Relaxed structures: NbSi2 on CdTe(110)

The contact is strained to fit the semiconductor's face, in one or more orientations, and the learned potential PET-MAD chose the terminations. DFT then relaxed each cell, with the semiconductor's middle held.

A periodic cell with two interfaces (Cd23Nb22Si41Te24), relaxed in r2SCAN:
110
Lattice="4.6391 6.5606 0 -4.6391 6.5606 0 2.2737 0.7508 42.2869" pbc="T T T"
Cd 0 0 0
Cd 0 6.561 0
Te -2.32 8.201 0
Te 2.32 8.201 0
Cd 2.32 3.28 2.32
Te 0 4.92 2.32
Cd 2.32 9.841 2.32
Te 0 11.481 2.32
Cd 0 6.561 4.639
Cd 4.639 6.561 4.639
Te -2.32 8.201 4.639
Te 2.319 8.201 4.639
Cd 2.322 3.279 6.957
Te 0.002 4.912 6.954
Cd 2.322 9.839 6.957
Te 0.003 11.472 6.953
Cd 0.014 6.609 9.219
Cd 4.654 6.608 9.218
Te -2.312 8.229 9.28
Te 2.328 8.228 9.28
Cd 2.425 2.758 11.914
Te -0.172 5.319 11.854
Cd 2.427 9.316 11.914
Te -0.172 11.876 11.853
Si 1.02 0.955 13.217
Si 1.018 7.514 13.215
Nb -0.043 3.219 13.814
Nb -2.438 5.295 13.763
Nb 2.203 5.297 13.765
Nb -0.041 9.779 13.815
Si -1.269 7.542 14.513
Si 3.37 7.543 14.513
Si 2.294 3.147 15.169
Si -0.184 5.345 15.214
Si 2.293 9.707 15.171
Si -0.183 11.908 15.213
Nb 1.054 0.951 15.861
Nb 1.054 7.511 15.861
Si -0.134 3.156 16.489
Si -2.395 5.321 16.477
Si 2.247 5.319 16.475
Si -0.133 9.716 16.49
Si -1.269 7.514 17.188
Si 3.373 7.514 17.191
Nb 2.217 3.161 17.929
Nb -0.109 5.318 17.938
Nb 2.218 9.722 17.927
Nb -0.106 11.878 17.939
Si 1.058 0.955 18.693
Si 1.056 7.517 18.69
Si -0.063 3.149 19.372
Si -2.467 5.32 19.378
Si 2.167 5.322 19.373
Si -0.061 9.712 19.372
Nb -1.261 7.513 20.022
Nb 3.377 7.514 20.022
Si 2.17 3.153 20.667
Si -0.059 5.323 20.683
Si 4.576 5.321 20.675
Si 2.174 9.71 20.667
Si 1.056 0.952 21.356
Si 1.062 7.518 21.356
Nb -0.103 3.155 22.121
Nb 2.22 5.313 22.116
Nb -0.104 9.722 22.109
Nb 2.221 11.868 22.117
Si -1.258 7.514 22.856
Si 3.373 7.516 22.865
Si 2.25 3.156 23.572
Si -0.128 5.315 23.568
Si 4.5 5.314 23.566
Si 2.255 9.705 23.579
Nb 1.057 0.952 24.175
Nb 1.056 7.518 24.174
Si -0.161 9.698 24.819
Si 2.298 11.88 24.847
Si -0.18 3.124 24.855
Si 2.29 5.33 24.898
Si -1.264 7.517 25.482
Si 3.379 7.482 25.528
Nb 2.195 3.175 26.268
Nb 4.617 5.227 26.257
Nb -0.075 5.265 26.269
Nb 2.21 9.761 26.326
Si 5.779 7.464 26.841
Si 1.015 7.53 26.851
Si 2.368 12.133 27.531
Cd 2.468 5.778 28.083
Te -0.266 9.57 28.137
Te -0.143 3.052 28.163
Te 2.274 12.345 30.419
Cd -0.076 4.19 30.846
Te 2.312 5.684 30.892
Cd 0.042 10.692 30.854
Cd -2.389 7.284 32.866
Te -0.063 8.93 33.047
Te 4.605 8.973 33.04
Cd 2.284 7.394 33.13
Cd -0.06 4.053 35.343
Cd -0.031 10.601 35.333
Te 2.269 12.268 35.275
Te 2.279 5.663 35.369
Cd -2.365 7.311 37.648
Cd 2.274 7.311 37.648
Te -0.046 8.952 37.648
Te 4.593 8.952 37.648
Cd -0.046 4.031 39.967
Te 2.274 5.671 39.967
Cd -0.046 10.592 39.967
Te 2.274 12.232 39.967

A periodic cell with two interfaces (Cd37Nb33Si61Te40), relaxed in r2SCAN:
171
Lattice="4.6391 6.5606 0 -9.2781 6.5606 0 0.2007 -2.6369 44.9601" pbc="T T T"
Cd 0 0 0
Te -2.32 1.64 0
Cd -4.639 6.561 0
Cd 0 6.561 0
Te -6.959 8.201 0
Te -2.32 8.201 0
Cd -2.32 3.28 2.32
Cd 2.32 3.28 2.32
Te -4.639 4.92 2.32
Te 0 4.92 2.32
Cd -2.319 9.841 2.32
Te -4.639 11.481 2.32
Cd 0 0 4.639
Te -2.32 1.64 4.639
Cd -4.639 6.561 4.639
Cd 0 6.561 4.639
Te -6.959 8.201 4.639
Te -2.319 8.201 4.639
Te -4.606 4.885 6.868
Cd -2.313 9.862 6.946
Cd -2.278 3.251 6.991
Cd 2.29 3.278 6.98
Te -0.001 4.953 6.994
Te -4.655 11.478 6.979
Cd -4.594 6.61 9.088
Te -2.302 1.649 9.344
Te -6.998 8.149 9.266
Te -2.274 8.239 9.261
Cd -0.045 -0.059 9.358
Cd 0.023 6.558 9.364
Cd -2.203 10.219 11.273
Cd -2.379 3.519 11.476
Te -4.577 5.209 11.45
Cd 2.279 3.22 11.571
Te 0.042 4.987 11.732
Te -4.69 11.448 11.717
Te -2.64 2.697 14.422
Cd 3.63 5.169 14.447
Cd 0.551 6.05 14.409
Te -7.141 8.485 14.369
Te -5.856 3.833 14.533
Te -3.979 7.269 14.513
Si -0.26 2.3 15.716
Si -1.763 6.622 15.753
Si -3.398 11.046 15.796
Nb -3.586 4.81 16.289
Nb -6.203 6.314 16.275
Nb -1.979 0.514 16.399
Nb 1.468 4.059 16.397
Nb -0.072 8.5 16.359
Nb -5.089 9.179 16.359
Si 0.51 0.069 17.096
Si -1.021 4.498 17.092
Si -2.58 8.839 17.161
Si 3.476 4.892 17.732
Si 0.65 6.235 17.731
Si -2.731 2.737 17.779
Si -5.513 4.041 17.795
Si -4.284 7.082 17.794
Si -7.067 8.386 17.77
Nb -0.257 2.283 18.41
Nb -1.82 6.65 18.453
Nb -3.336 11.031 18.462
Si -1.935 0.41 19.047
Si 1.42 4.155 19.045
Si -3.485 4.799 19.052
Si -6.311 6.325 19.051
Si -0.136 8.506 19.06
Si -5.022 9.175 19.059
Si 0.517 0.092 19.762
Si -1.036 4.473 19.759
Si -2.577 8.84 19.78
Nb 2.2 1.919 20.506
Nb -2.72 2.645 20.508
Nb -5.521 4.104 20.511
Nb 3.464 4.831 20.508
Nb 0.657 6.294 20.509
Nb -4.274 7.017 20.509
Si -0.258 2.283 21.261
Si -1.803 6.654 21.275
Si -3.354 11.029 21.272
Si -1.955 0.504 21.941
Si 1.438 4.061 21.943
Si -6.295 6.25 21.948
Si -3.5 4.871 21.956
Si -0.107 8.441 21.961
Si -5.05 9.245 21.953
Nb 0.512 0.093 22.603
Nb -1.03 4.471 22.602
Nb -2.578 8.842 22.595
Si 2.183 1.963 23.245
Si 3.484 4.784 23.245
Si -2.702 2.604 23.252
Si -5.549 4.149 23.261
Si 0.633 6.337 23.252
Si -4.243 6.975 23.258
Si -0.26 2.285 23.931
Si -7.99 4.462 23.936
Si -1.804 6.659 23.944
Nb -1.953 0.455 24.689
Nb 1.424 4.11 24.685
Nb -3.492 4.83 24.713
Nb -6.299 6.298 24.687
Nb -0.115 8.485 24.709
Nb -5.037 9.197 24.692
Si 0.515 0.089 25.434
Si -1.033 4.476 25.463
Si -2.575 8.843 25.467
Si 2.214 1.886 26.128
Si 3.452 4.862 26.132
Si 0.663 6.258 26.146
Si -2.726 2.685 26.164
Si -5.522 4.074 26.171
Si -4.268 7.049 26.157
Nb -0.257 2.282 26.725
Nb -7.994 4.465 26.753
Nb -1.798 6.66 26.791
Si -1.913 0.395 27.405
Si -6.342 6.362 27.404
Si -4.801 1.992 27.458
Si 1.374 4.17 27.469
Si -3.433 4.775 27.457
Si -4.984 9.131 27.469
Si 0.508 0.093 28.051
Si -0.99 4.473 28.139
Si -2.602 8.84 28.198
Nb 2.199 1.948 28.791
Nb 3.461 4.796 28.811
Nb -2.749 2.605 28.889
Nb -5.48 4.178 28.915
Nb 0.718 6.355 28.864
Nb -4.319 6.95 28.861
Si -0.248 2.324 29.415
Si -7.993 4.419 29.466
Si -1.791 6.703 29.533
Si -5.008 1.993 30.13
Te -1.787 0.276 30.672
Te -6.548 6.471 30.684
Cd 1.388 3.934 30.84
Te -3.18 4.79 30.782
Cd -4.986 9.35 30.777
Te -4.602 2.203 33.13
Te 0.303 2.628 33.317
Cd -2.066 1.023 33.472
Cd -6.827 7.37 33.532
Te -4.406 8.84 33.488
Cd -2.159 7.216 33.772
Cd -4.556 3.751 35.525
Te 2.566 5.734 35.648
Cd 0.319 4.008 35.741
Te -6.754 5.56 35.681
Cd -4.475 10.58 35.726
Te -2.191 5.362 35.806
Cd -2.116 0.704 38.037
Te -4.485 2.272 37.98
Te 0.24 2.303 38.011
Cd -6.738 7.196 38.004
Cd -2.158 7.185 38
Te -4.446 8.866 37.997
Cd -4.438 3.924 40.321
Cd 0.201 3.924 40.321
Te -6.758 5.564 40.321
Te -2.119 5.564 40.321
Te 2.52 5.564 40.321
Cd -4.438 10.484 40.321
Cd -2.119 0.643 42.641
Te -4.438 2.284 42.641
Te 0.201 2.284 42.641
Cd -6.758 7.204 42.641
Cd -2.119 7.204 42.641
Te -4.438 8.844 42.641
